Relaxed structures from a DFT study of B on Ga's site next to B on Ga's site in GaN (P63mc)

They can include metastable forms and reference structures, such as a clean host or a free molecule. Learned potentials proposed many of the starting structures, and made any amorphous part.

A periodic cell (B2Ga148N150), relaxed in DD-r2SCAN (18.4% exact exchange):
300
Lattice="15.8551 0 0 -7.9275 13.7309 0 0 0 15.4707" pbc="T T T"
Ga 3.046 1.818 0.048
Ga 6.308 1.829 0.001
Ga 9.534 1.829 -0.001
Ga 12.778 1.841 0.012
Ga -1.548 4.49 0.012
Ga 1.562 4.502 0.008
Ga 4.746 4.562 0.005
Ga 7.926 4.572 -0.001
Ga 11.108 4.571 0.001
Ga -3.159 7.306 -0.001
Ga 0.001 7.305 0.002
Ga 6.34 7.324 0.001
Ga 9.517 7.326 -0.001
Ga -4.772 10.099 0.001
Ga -1.588 10.07 -0.001
Ga 1.587 10.068 0.001
Ga 7.935 10.085 0.005
Ga -3.186 12.824 0.002
Ga -0.002 12.817 -0.001
Ga 3.187 12.823 0.002
Ga -6.393 12.93 0.048
Ga 6.395 12.872 0.008
N 0.21 1.709 1.787
N 6.285 1.82 1.946
N 9.514 1.826 1.944
N 12.735 1.824 1.947
N -1.555 4.536 1.947
N 4.721 4.535 1.949
N 1.584 4.571 1.938
N 7.919 4.571 1.945
N 11.105 4.573 1.945
N -3.166 7.324 1.944
N 0 7.319 1.943
N 3.167 7.317 1.941
N 6.337 7.326 1.947
N 9.513 7.333 1.945
N -4.776 10.123 1.946
N -1.588 10.072 1.943
N 1.585 10.069 1.945
N 4.759 10.076 1.941
N 7.946 10.12 1.949
N -3.172 12.816 1.939
N -0.004 12.816 1.943
N 3.174 12.817 1.943
N 6.346 12.819 1.938
N 2.937 1.697 2.012
N -6.344 13.085 2.012
B 1.585 0.915 2.497
Ga 14.378 0.925 2.511
Ga 0.045 3.562 2.511
Ga 4.674 0.902 2.571
Ga 7.907 0.917 2.571
Ga 11.124 0.918 2.57
Ga 3.118 3.602 2.575
Ga 6.327 3.653 2.578
Ga 9.513 3.659 2.577
Ga 12.696 3.654 2.577
Ga -1.575 6.384 2.57
Ga 1.582 6.396 2.573
Ga 4.745 6.389 2.574
Ga 7.926 6.408 2.577
Ga 11.1 6.408 2.577
Ga -3.183 9.171 2.571
Ga -0.003 9.151 2.577
Ga 3.174 9.152 2.573
Ga 6.352 9.172 2.574
Ga 9.513 9.171 2.578
Ga -1.591 11.903 2.577
Ga 1.586 11.904 2.577
Ga 4.765 11.909 2.573
Ga -4.786 11.978 2.571
Ga 7.952 11.976 2.575
N 1.561 0.929 4.202
N 4.742 0.914 4.509
N 7.92 0.918 4.517
N 11.103 0.917 4.516
N 14.283 0.919 4.471
N 0.003 3.647 4.471
N 3.164 3.659 4.509
N 6.338 3.661 4.521
N 9.512 3.662 4.522
N 12.683 3.662 4.517
N -1.585 6.403 4.516
N 1.583 6.407 4.518
N 4.754 6.403 4.519
N 7.927 6.408 4.522
N 11.097 6.408 4.522
N -3.177 9.158 4.517
N -0.002 9.153 4.522
N 3.172 9.153 4.52
N 6.345 9.158 4.519
N 9.512 9.157 4.521
N -4.762 11.913 4.509
N -1.588 11.901 4.521
N 1.585 11.902 4.522
N 4.756 11.902 4.518
N 7.926 11.907 4.509
Ga 0.026 1.815 5.067
Ga 3.123 1.812 5.063
Ga 6.328 1.829 5.148
Ga 12.699 1.828 5.131
Ga -1.576 4.565 5.131
Ga 1.576 4.572 5.132
Ga 4.748 4.57 5.15
Ga -4.762 10.081 5.148
Ga 7.93 10.079 5.15
Ga -3.175 12.817 5.149
Ga 6.342 12.826 5.132
Ga -6.35 12.866 5.063
Ga 9.513 1.829 5.151
Ga 7.925 4.576 5.155
Ga 11.1 4.576 5.156
Ga -3.17 7.323 5.151
Ga -0.002 7.32 5.154
Ga 3.168 7.321 5.154
Ga 6.34 7.324 5.151
Ga 9.513 7.326 5.155
Ga -1.589 10.07 5.154
Ga 1.585 10.069 5.154
Ga 4.757 10.072 5.154
Ga -0.002 12.818 5.154
Ga 3.172 12.818 5.154
N 0.014 1.823 7.035
N 3.15 1.821 7.035
N -6.345 12.838 7.035
N 6.335 1.829 7.095
N 9.513 1.829 7.099
N 12.69 1.83 7.083
N -1.582 4.572 7.083
N 1.582 4.576 7.08
N 4.75 4.572 7.097
N 7.926 4.576 7.101
N 11.101 4.575 7.103
N -3.169 7.324 7.099
N -0.001 7.321 7.101
N 3.168 7.322 7.101
N 6.34 7.324 7.099
N 9.513 7.325 7.101
N -4.759 10.076 7.095
N -1.587 10.07 7.101
N 1.585 10.069 7.101
N 4.756 10.072 7.101
N 7.928 10.077 7.097
N -3.173 12.816 7.093
N -0.002 12.816 7.101
N 3.172 12.817 7.101
N 6.341 12.818 7.08
Ga 1.583 0.916 7.713
Ga 4.739 0.92 7.711
Ga 7.923 0.917 7.733
Ga 11.105 0.919 7.732
Ga 14.279 0.918 7.704
Ga 3.161 3.649 7.71
Ga 0.002 3.652 7.704
Ga 6.338 3.659 7.732
Ga 9.513 3.66 7.734
Ga 12.691 3.657 7.73
Ga -1.585 6.4 7.732
Ga 1.584 6.401 7.734
Ga 4.754 6.405 7.733
Ga 7.926 6.408 7.733
Ga 11.1 6.408 7.734
Ga -3.175 9.156 7.733
Ga -0.002 9.152 7.734
Ga 3.171 9.154 7.735
Ga 6.343 9.157 7.733
Ga 9.512 9.158 7.732
Ga -4.77 11.913 7.711
Ga -1.59 11.902 7.734
Ga 1.586 11.902 7.734
Ga 4.762 11.905 7.734
Ga 7.933 11.915 7.71
N 1.584 0.916 9.657
N 4.744 0.92 9.667
N 7.925 0.918 9.682
N 11.107 0.92 9.684
N 14.274 0.916 9.654
N 0.001 3.657 9.654
N 3.163 3.653 9.669
N 6.339 3.66 9.68
N 9.514 3.66 9.681
N 12.692 3.656 9.685
N -1.585 6.398 9.684
N 1.585 6.397 9.685
N 4.755 6.405 9.681
N 7.927 6.408 9.68
N 11.1 6.407 9.681
N -3.175 9.154 9.682
N -0.001 9.152 9.681
N 3.172 9.153 9.683
N 6.343 9.156 9.681
N 9.513 9.157 9.68
N -4.767 11.908 9.667
N -1.591 11.903 9.682
N 1.587 11.902 9.681
N 4.765 11.906 9.685
N 7.931 11.911 9.669
Ga -0.002 1.831 10.288
Ga 3.159 1.827 10.317
Ga 6.333 1.828 10.313
Ga 9.516 1.829 10.317
Ga 12.7 1.824 10.324
Ga -1.572 4.566 10.324
Ga 1.577 4.563 10.322
Ga 4.748 4.571 10.309
Ga 7.926 4.575 10.312
Ga 11.103 4.574 10.312
Ga -3.168 7.321 10.317
Ga -0.001 7.319 10.315
Ga 3.169 7.319 10.316
Ga 6.341 7.323 10.314
Ga 9.513 7.325 10.312
Ga -4.759 10.078 10.313
Ga -1.587 10.07 10.314
Ga 1.585 10.069 10.314
Ga 4.758 10.073 10.316
Ga 7.928 10.079 10.309
Ga -6.345 12.827 10.317
Ga -3.18 12.82 10.31
Ga -0.002 12.817 10.314
Ga 3.174 12.818 10.315
Ga 6.35 12.83 10.322
N -0.002 1.831 12.215
N 3.146 1.822 12.271
N 6.328 1.824 12.265
N 9.52 1.826 12.266
N 12.716 1.819 12.284
N -1.559 4.555 12.284
N 1.568 4.552 12.284
N 4.747 4.57 12.26
N 7.927 4.574 12.26
N 11.105 4.573 12.259
N -3.163 7.319 12.266
N 0 7.318 12.261
N 3.165 7.317 12.264
N 6.34 7.324 12.261
N 9.515 7.325 12.26
N -4.758 10.084 12.265
N -1.587 10.069 12.261
N 1.585 10.069 12.261
N 4.759 10.077 12.264
N 7.928 10.081 12.26
N -6.347 12.841 12.271
N -3.18 12.82 12.263
N -0.001 12.816 12.261
N 3.175 12.818 12.261
N 6.355 12.842 12.284
Ga 1.539 0.942 12.921
Ga 4.733 0.919 12.908
Ga 7.925 0.916 12.895
Ga 11.116 0.916 12.901
Ga 3.168 3.649 12.908
Ga 6.338 3.659 12.892
Ga 9.516 3.66 12.893
Ga 12.69 3.658 12.897
Ga -1.578 6.391 12.901
Ga 1.579 6.391 12.896
Ga 4.754 6.403 12.894
Ga 7.928 6.407 12.893
Ga 11.101 6.405 12.893
Ga -3.174 9.156 12.895
Ga 0 9.15 12.892
Ga 3.172 9.153 12.894
Ga 6.345 9.158 12.894
Ga 9.513 9.158 12.892
Ga -4.772 11.919 12.908
Ga -1.591 11.903 12.889
Ga 1.588 11.902 12.892
Ga 4.768 11.913 12.896
Ga 7.936 11.909 12.908
Ga 14.326 0.943 12.954
Ga 0.004 3.599 12.954
N 7.921 0.922 14.844
N 11.159 0.927 14.848
N 6.337 3.658 14.837
N 9.518 3.66 14.838
N 12.692 3.656 14.837
N -1.565 6.35 14.848
N 1.569 6.354 14.842
N 4.754 6.397 14.841
N 7.928 6.407 14.839
N 11.102 6.404 14.838
N -0.001 9.144 14.839
N -3.18 9.156 14.844
N 3.176 9.151 14.84
N 6.349 9.161 14.841
N 9.513 9.159 14.837
N -1.597 11.906 14.836
N 1.593 11.906 14.839
N 4.794 11.941 14.842
N 4.68 0.931 14.862
N 1.358 1.047 14.884
N 14.524 1.043 14.948
N 0.016 3.377 14.948
N 3.167 3.634 14.856
N 7.949 11.917 14.856
N -4.809 11.958 14.862
B 0.067 1.792 15.468
Ga 3.16 7.304 15.469
Ga 4.767 10.087 15.469

A periodic cell (B2Ga148N150, charge +1, net moment 1 μB), relaxed in r2SCAN:
300
Lattice="15.919 0 0 -7.9595 13.7863 0 0 0 15.5531" pbc="T T T"
Ga -0.002 1.835 0.003
Ga 3.181 1.839 0.003
Ga 6.365 1.846 0
Ga 12.733 1.84 0
Ga -1.596 4.595 0
Ga 1.588 4.595 0.008
Ga -0.009 7.354 0.006
Ga -1.599 10.113 0.003
Ga 1.582 10.115 0.01
Ga -6.372 12.863 0.001
Ga -3.19 12.869 0
Ga -0.006 12.873 0.002
Ga 3.179 12.871 0.006
Ga 6.368 12.864 0.005
N 4.776 4.604 1.945
N 7.959 4.609 1.912
N 11.143 4.599 1.929
N -3.188 7.352 1.933
N 6.371 7.351 1.925
N 9.544 7.35 1.914
N -4.783 10.106 1.938
N 7.955 10.102 1.926
N 0 1.836 1.957
N 3.182 1.841 1.958
N 6.365 1.847 1.955
N 9.551 1.844 1.951
N 12.737 1.838 1.954
N -1.592 4.595 1.954
N 1.594 4.597 1.962
N -0.001 7.352 1.959
N 3.188 7.352 1.952
N -1.597 10.11 1.956
N 1.592 10.11 1.962
N 4.78 10.104 1.952
N -6.372 12.862 1.957
N -3.189 12.869 1.955
N -0.003 12.871 1.955
N 3.185 12.866 1.959
N 6.369 12.861 1.96
Ga 1.592 0.916 2.597
Ga 4.775 0.922 2.596
Ga 7.958 0.924 2.591
Ga 11.144 0.921 2.592
Ga 14.328 0.916 2.596
Ga 0 3.675 2.595
Ga 3.189 3.68 2.598
Ga 6.371 3.689 2.583
Ga 9.549 3.687 2.574
Ga 12.732 3.678 2.588
Ga -1.598 6.435 2.589
Ga 1.594 6.435 2.599
Ga 4.781 6.437 2.591
Ga 7.96 6.434 2.574
Ga 11.142 6.433 2.567
Ga -3.192 9.188 2.586
Ga -0.004 9.191 2.595
Ga 3.186 9.189 2.599
Ga 6.372 9.186 2.589
Ga 9.545 9.19 2.574
Ga -4.779 11.943 2.593
Ga 4.777 11.943 2.598
Ga 7.959 11.934 2.596
Ga -1.596 11.951 2.593
Ga 1.589 11.951 2.595
N 7.959 0.924 4.546
N 11.148 0.915 4.547
N 0.005 3.674 4.55
N 6.373 3.69 4.55
N 9.556 3.682 4.539
N 12.735 3.676 4.546
N -1.592 6.435 4.548
N 7.968 6.431 4.527
N 11.151 6.431 4.52
N -3.191 9.187 4.547
N -0.001 9.19 4.549
N 9.546 9.192 4.532
N -1.594 11.95 4.547
N 1.592 11.949 4.549
N 1.595 0.913 4.554
N 4.777 0.922 4.552
N 14.33 0.91 4.552
N 3.197 3.683 4.559
N 1.603 6.437 4.558
N 4.789 6.44 4.552
N 3.19 9.187 4.56
N 6.375 9.178 4.554
N -4.777 11.94 4.552
N 4.78 11.934 4.558
N 7.96 11.923 4.561
Ga 9.565 7.352 5.147
Ga 0.003 1.834 5.188
Ga 3.186 1.84 5.191
Ga 6.369 1.846 5.183
Ga 9.556 1.839 5.175
Ga 12.739 1.836 5.185
Ga -1.589 4.594 5.183
Ga 1.597 4.595 5.189
Ga 4.784 4.61 5.205
Ga 7.97 4.602 5.186
Ga 11.148 4.604 5.185
Ga -3.187 7.348 5.187
Ga 3.198 7.35 5.203
Ga 6.389 7.341 5.189
Ga 0.002 7.352 5.186
Ga -4.785 10.101 5.192
Ga -1.596 10.11 5.18
Ga 1.591 10.111 5.184
Ga 4.787 10.097 5.2
Ga 7.96 10.087 5.218
Ga -6.37 12.858 5.192
Ga -3.187 12.867 5.187
Ga -0.002 12.87 5.183
Ga 3.187 12.863 5.185
Ga 6.373 12.857 5.191
N 0.004 1.833 7.143
N 3.185 1.848 7.15
N 9.56 1.835 7.131
N 12.743 1.836 7.142
N 6.369 1.856 7.143
N -1.584 4.593 7.138
N 1.6 4.596 7.145
N 0.007 7.351 7.144
N 9.582 7.351 7.08
N -1.595 10.111 7.135
N 1.59 10.111 7.14
N 6.378 12.849 7.15
N -3.192 12.867 7.144
N -0.002 12.872 7.138
N 3.193 12.855 7.142
N 4.789 4.635 7.182
N 7.982 4.612 7.154
N 11.152 4.615 7.152
N -3.19 7.346 7.152
N 3.217 7.347 7.175
N 6.424 7.321 7.16
N -4.796 10.091 7.158
N 4.797 10.079 7.172
N 7.952 10.054 7.208
N -6.377 12.851 7.15
Ga 1.594 0.911 7.781
Ga 4.778 0.924 7.778
Ga 7.962 0.926 7.772
Ga 11.152 0.912 7.772
Ga 14.334 0.908 7.779
Ga 0.006 3.672 7.777
Ga 3.196 3.69 7.789
Ga 6.385 3.695 7.779
Ga 9.57 3.668 7.767
Ga 12.742 3.679 7.776
Ga -1.592 6.43 7.775
Ga 1.601 6.432 7.777
Ga 4.832 6.474 7.834
Ga 8.041 6.453 7.786
Ga 11.125 6.455 7.807
Ga 6.357 9.119 7.838
Ga 9.563 9.126 7.825
Ga -3.182 9.19 7.773
Ga -0.005 9.192 7.775
Ga 3.174 9.195 7.782
Ga -4.782 11.934 7.781
Ga 4.784 11.933 7.776
Ga 7.96 11.911 7.796
Ga -1.595 11.951 7.775
Ga 1.589 11.952 7.776
N 1.597 0.898 9.737
N 4.78 0.928 9.732
N 7.958 0.934 9.726
N 11.154 0.908 9.727
N 14.334 0.893 9.735
N 0.009 3.674 9.734
N 3.231 3.729 9.746
N 6.408 3.746 9.733
N 9.578 3.661 9.718
N 12.721 3.702 9.731
N -1.625 6.435 9.731
N 1.605 6.437 9.735
N 8.472 6.453 9.737
N -3.184 9.191 9.723
N -0.012 9.192 9.729
N 3.155 9.203 9.736
N -4.797 11.896 9.735
N 4.788 11.912 9.733
N -1.6 11.953 9.729
N 1.585 11.957 9.731
N 10.966 6.557 9.804
N 9.56 8.903 9.812
N 7.953 11.813 9.752
N 4.969 6.625 9.86
N 6.292 8.905 9.858
Ga 0.004 1.828 10.372
Ga 9.562 1.828 10.368
Ga 12.738 1.842 10.367
Ga 3.192 1.853 10.37
Ga 6.373 1.865 10.365
Ga -1.591 4.595 10.371
Ga 1.6 4.596 10.378
Ga 8.029 4.615 10.37
Ga 11.121 4.64 10.365
Ga 4.834 4.665 10.399
Ga -3.221 7.373 10.373
Ga -0.018 7.357 10.37
Ga 3.152 7.391 10.394
B 9.63 7.356 10.359
Ga 7.959 9.924 10.397
Ga -4.8 10.04 10.37
Ga -1.602 10.117 10.369
Ga 1.563 10.125 10.376
Ga 4.732 10.101 10.394
Ga -6.382 12.823 10.37
Ga 6.384 12.827 10.375
Ga -3.201 12.858 10.367
Ga -0.011 12.88 10.368
Ga 3.187 12.859 10.371
B 5.928 7.594 10.538
N 6.265 7.403 12.015
N 9.557 7.36 12.021
N -0.002 1.835 12.324
N 3.179 1.843 12.321
N 9.547 1.846 12.318
N 12.735 1.839 12.318
N 6.364 1.852 12.316
N -1.593 4.595 12.321
N 1.587 4.598 12.327
N 4.772 4.605 12.33
N 7.951 4.611 12.298
N 11.139 4.598 12.308
N -3.191 7.357 12.315
N -0.013 7.355 12.321
N 3.157 7.364 12.33
N -4.778 10.105 12.313
N -1.598 10.116 12.32
N 1.576 10.119 12.326
N 4.75 10.12 12.329
N 7.951 10.085 12.322
N -6.376 12.858 12.319
N -3.193 12.87 12.319
N -0.008 12.876 12.321
N 3.178 12.871 12.322
N 6.366 12.858 12.324
Ga 7.954 6.484 12.763
Ga 4.753 6.441 12.926
Ga 11.11 6.448 12.884
Ga 6.345 9.199 12.921
Ga 9.558 9.154 12.891
Ga 1.589 0.913 12.96
Ga 4.772 0.923 12.958
Ga 7.954 0.927 12.96
Ga 11.14 0.926 12.962
Ga 14.326 0.915 12.961
Ga -0.004 3.673 12.965
Ga 3.176 3.676 12.965
Ga 6.366 3.684 12.958
Ga 9.55 3.685 12.952
Ga 12.733 3.679 12.954
Ga -1.604 6.432 12.96
Ga 1.57 6.432 12.972
Ga -3.185 9.195 12.959
Ga -0.013 9.194 12.967
Ga 3.158 9.203 12.979
Ga -4.782 11.944 12.957
Ga 7.958 11.935 12.956
Ga -1.599 11.954 12.962
Ga 1.582 11.958 12.966
Ga 4.768 11.961 12.971
N 7.941 6.469 14.765
N 1.591 0.916 14.915
N 4.774 0.923 14.912
N 7.955 0.926 14.912
N 11.139 0.923 14.914
N 14.324 0.916 14.915
N -0.002 3.675 14.918
N 3.181 3.681 14.915
N 6.364 3.685 14.903
N 9.544 3.685 14.897
N 12.731 3.679 14.906
N -1.6 6.434 14.911
N 1.586 6.435 14.92
N 4.78 6.447 14.874
N 11.119 6.444 14.852
N -3.187 9.193 14.907
N -0.006 9.192 14.919
N 3.174 9.195 14.921
N 6.354 9.181 14.868
N 9.549 9.176 14.854
N -4.781 11.946 14.909
N 4.772 11.949 14.92
N 7.956 11.941 14.907
N -1.597 11.951 14.914
N 1.587 11.952 14.918
Ga 4.773 4.604 15.541
Ga 7.954 4.626 15.497
Ga 11.138 4.606 15.525
Ga -3.2 7.352 15.529
Ga 6.37 7.355 15.522
Ga 9.532 7.352 15.507
Ga -4.785 10.104 15.533
Ga 7.958 10.097 15.518
Ga 9.546 1.846 15.55
Ga 3.181 7.356 15.55
Ga 4.771 10.109 15.55

A periodic cell (B2Ga148N150), relaxed in r2SCAN:
300
Lattice="15.919 0 0 -7.9595 13.7863 0 0 0 15.5531" pbc="T T T"
Ga 3.059 1.825 0.049
Ga 6.334 1.836 0.002
Ga 9.572 1.836 0.001
Ga 12.831 1.849 0.013
Ga -1.554 4.507 0.013
Ga 1.568 4.52 0.009
Ga 4.765 4.581 0.006
Ga 7.959 4.59 0
Ga 11.153 4.59 0.002
Ga -3.172 7.335 0.001
Ga 0.001 7.334 0.003
Ga 3.173 7.334 -0.001
Ga 6.365 7.354 0.002
Ga 9.555 7.356 0
Ga -4.791 10.14 0.002
Ga -1.594 10.11 0
Ga 1.593 10.109 0.002
Ga 4.787 10.128 -0.001
Ga 7.967 10.126 0.006
Ga -3.199 12.876 0.003
Ga -0.002 12.869 0
Ga 3.2 12.875 0.003
Ga 6.421 12.925 0.009
Ga -6.419 12.982 0.049
N 0.214 1.714 1.796
N 1.59 4.59 1.948
N -3.185 12.867 1.948
N 6.371 12.871 1.948
N 2.945 1.702 2.022
N 6.311 1.828 1.955
N 9.553 1.833 1.954
N 12.786 1.832 1.956
N -1.561 4.554 1.956
N 4.74 4.553 1.958
N 7.951 4.59 1.955
N 11.149 4.592 1.955
N 0 7.349 1.953
N 3.179 7.347 1.951
N -3.179 7.354 1.954
N 6.363 7.355 1.956
N 9.552 7.363 1.955
N -1.594 10.112 1.952
N 1.591 10.11 1.954
N 4.778 10.116 1.951
N -4.796 10.164 1.955
N 7.978 10.161 1.958
N -0.004 12.868 1.952
N 3.187 12.869 1.953
N -6.369 13.141 2.022
B 1.591 0.919 2.509
Ga 14.437 0.929 2.526
Ga 0.045 3.576 2.526
Ga 4.693 0.906 2.585
Ga 7.938 0.921 2.586
Ga 11.169 0.921 2.585
Ga 3.13 3.616 2.589
Ga 6.353 3.668 2.593
Ga 9.551 3.674 2.592
Ga 12.747 3.669 2.591
Ga -1.581 6.41 2.585
Ga 1.588 6.422 2.588
Ga 4.764 6.415 2.589
Ga 7.958 6.434 2.591
Ga 11.145 6.434 2.592
Ga -3.196 9.208 2.586
Ga -0.003 9.188 2.591
Ga 3.187 9.189 2.588
Ga 6.377 9.21 2.589
Ga 9.551 9.208 2.593
Ga -4.806 12.026 2.585
Ga -1.597 11.951 2.592
Ga 1.593 11.952 2.591
Ga 4.784 11.957 2.588
Ga 7.985 12.024 2.589
N 1.567 0.933 4.22
N 4.761 0.917 4.532
N 7.952 0.922 4.541
N 11.147 0.921 4.539
N 14.34 0.923 4.495
N 0.003 3.663 4.495
N 3.177 3.674 4.532
N 6.364 3.675 4.544
N 9.551 3.677 4.545
N 12.734 3.677 4.54
N -1.592 6.429 4.539
N 1.59 6.433 4.541
N 4.773 6.429 4.543
N 7.959 6.434 4.545
N 11.142 6.434 4.545
N -3.19 9.195 4.541
N -0.002 9.19 4.546
N 3.185 9.19 4.543
N 6.37 9.195 4.543
N 9.55 9.194 4.544
N -1.595 11.949 4.544
N -4.782 11.961 4.532
N 1.591 11.95 4.546
N 4.775 11.95 4.541
N 7.958 11.955 4.532
Ga 0.027 1.822 5.094
Ga 3.135 1.818 5.091
Ga -6.375 12.919 5.091
Ga 6.354 1.837 5.176
Ga 9.551 1.837 5.179
Ga 12.75 1.835 5.16
Ga -1.582 4.583 5.16
Ga 1.582 4.59 5.161
Ga 4.768 4.588 5.178
Ga 7.957 4.594 5.183
Ga 11.145 4.594 5.184
Ga -0.002 7.35 5.182
Ga -3.183 7.353 5.179
Ga 3.181 7.35 5.182
Ga 6.365 7.354 5.18
Ga 9.551 7.355 5.183
Ga -4.781 10.122 5.176
Ga -1.595 10.11 5.183
Ga 1.591 10.11 5.183
Ga 4.776 10.113 5.182
Ga 7.962 10.12 5.178
Ga -3.188 12.869 5.178
Ga -0.002 12.869 5.183
Ga 3.185 12.87 5.182
Ga 6.367 12.878 5.161
N 0.014 1.83 7.071
N 3.162 1.829 7.071
N 6.36 1.837 7.132
N 9.551 1.836 7.136
N 12.741 1.837 7.12
N -1.589 4.591 7.12
N 1.589 4.595 7.117
N 4.769 4.591 7.134
N 7.957 4.594 7.138
N 11.146 4.594 7.14
N -3.182 7.353 7.136
N -0.001 7.35 7.138
N 3.181 7.351 7.138
N 6.365 7.354 7.136
N 9.551 7.355 7.138
N -4.778 10.116 7.132
N -1.594 10.111 7.138
N 1.591 10.11 7.138
N 4.775 10.112 7.138
N 7.96 10.117 7.134
N -6.37 12.89 7.071
N -3.186 12.868 7.13
N -0.002 12.868 7.138
N 3.185 12.869 7.138
N 6.366 12.87 7.117
Ga 14.336 0.922 7.746
Ga 0.002 3.667 7.746
Ga 1.589 0.92 7.755
Ga 4.758 0.924 7.753
Ga 7.955 0.921 7.776
Ga 11.15 0.922 7.774
Ga 3.173 3.663 7.752
Ga 6.363 3.674 7.774
Ga 9.552 3.675 7.776
Ga 12.742 3.672 7.772
Ga -1.592 6.426 7.774
Ga 1.59 6.427 7.776
Ga 4.773 6.431 7.775
Ga 7.958 6.434 7.775
Ga 11.144 6.434 7.776
Ga -3.187 9.193 7.776
Ga -0.002 9.189 7.776
Ga 3.184 9.19 7.777
Ga 6.369 9.194 7.775
Ga 9.551 9.195 7.774
Ga 1.592 11.95 7.776
Ga -4.789 11.961 7.753
Ga -1.596 11.95 7.776
Ga 4.781 11.953 7.776
Ga 7.965 11.963 7.752
N 1.59 0.92 9.707
N 4.764 0.924 9.717
N 7.957 0.921 9.733
N 11.152 0.923 9.734
N 14.331 0.92 9.705
N 0.001 3.672 9.705
N 3.176 3.668 9.719
N 6.364 3.674 9.731
N 9.552 3.675 9.732
N 12.743 3.671 9.736
N -1.592 6.424 9.734
N 1.591 6.423 9.735
N 4.774 6.431 9.731
N 7.959 6.434 9.731
N 11.145 6.433 9.732
N -3.187 9.191 9.733
N -0.001 9.189 9.732
N 3.185 9.19 9.734
N 6.369 9.193 9.731
N 9.551 9.194 9.731
N 1.593 11.95 9.732
N -4.786 11.956 9.717
N -1.597 11.951 9.732
N 4.784 11.954 9.735
N 7.963 11.959 9.719
Ga -0.002 1.839 10.343
Ga 3.172 1.834 10.373
Ga 6.358 1.835 10.369
Ga 9.554 1.837 10.372
Ga 12.751 1.832 10.38
Ga -1.579 4.584 10.38
Ga 1.583 4.581 10.377
Ga 4.767 4.59 10.365
Ga 7.958 4.594 10.368
Ga 11.148 4.592 10.367
Ga -0.001 7.348 10.371
Ga 3.181 7.349 10.372
Ga -3.181 7.35 10.372
Ga 6.367 7.353 10.369
Ga 9.552 7.354 10.368
Ga -4.778 10.119 10.369
Ga -1.594 10.11 10.37
Ga 1.592 10.11 10.37
Ga 4.778 10.114 10.372
Ga 7.96 10.119 10.365
Ga -6.37 12.879 10.373
Ga -3.193 12.872 10.365
Ga -0.002 12.868 10.37
Ga 3.187 12.869 10.371
Ga 6.375 12.882 10.377
N -0.002 1.839 12.279
N 3.159 1.829 12.335
N 6.354 1.832 12.33
N 9.559 1.833 12.33
N 12.767 1.826 12.349
N -1.566 4.573 12.349
N 1.575 4.571 12.348
N 4.766 4.588 12.324
N 7.959 4.593 12.324
N 11.15 4.591 12.323
N -3.176 7.348 12.33
N 0 7.348 12.326
N 3.178 7.347 12.329
N 6.366 7.353 12.326
N 9.553 7.354 12.324
N -4.777 10.125 12.33
N -1.593 10.11 12.325
N 1.592 10.11 12.325
N 4.778 10.117 12.329
N 7.96 10.121 12.324
N -6.373 12.893 12.335
N -3.193 12.872 12.327
N -0.001 12.868 12.325
N 3.188 12.869 12.326
N 6.38 12.894 12.348
Ga 1.546 0.945 12.991
Ga 4.752 0.922 12.978
Ga 7.957 0.92 12.965
Ga 11.161 0.92 12.97
Ga 14.383 0.946 13.024
Ga 0.004 3.613 13.024
Ga 3.18 3.664 12.977
Ga 6.364 3.674 12.962
Ga 9.554 3.675 12.963
Ga 12.741 3.672 12.966
Ga -1.584 6.417 12.97
Ga 1.586 6.417 12.966
Ga 4.774 6.429 12.964
Ga 7.96 6.433 12.963
Ga 11.146 6.431 12.963
Ga -3.186 9.192 12.965
Ga 0 9.187 12.962
Ga 3.185 9.19 12.963
Ga 6.371 9.195 12.964
Ga 9.551 9.195 12.962
Ga 1.594 11.95 12.962
Ga -4.791 11.967 12.978
Ga -1.597 11.951 12.959
Ga 4.787 11.961 12.966
Ga 7.968 11.957 12.977
N 4.699 0.935 14.94
N 7.953 0.925 14.922
N 11.204 0.93 14.926
N 3.18 3.649 14.934
N 6.363 3.673 14.915
N 9.557 3.675 14.916
N 12.743 3.671 14.915
N -1.572 6.375 14.926
N 1.575 6.379 14.92
N 4.773 6.423 14.919
N 7.96 6.433 14.917
N 11.147 6.43 14.916
N -3.193 9.193 14.922
N -0.001 9.181 14.917
N 3.188 9.188 14.918
N 6.375 9.198 14.919
N 9.551 9.196 14.915
N -4.828 12.006 14.94
N -1.603 11.954 14.914
N 1.6 11.954 14.917
N 4.814 11.989 14.92
N 7.981 11.965 14.934
N 14.587 1.049 15.028
N 1.36 1.052 14.963
N 0.017 3.386 15.028
B 0.067 1.799 15.545
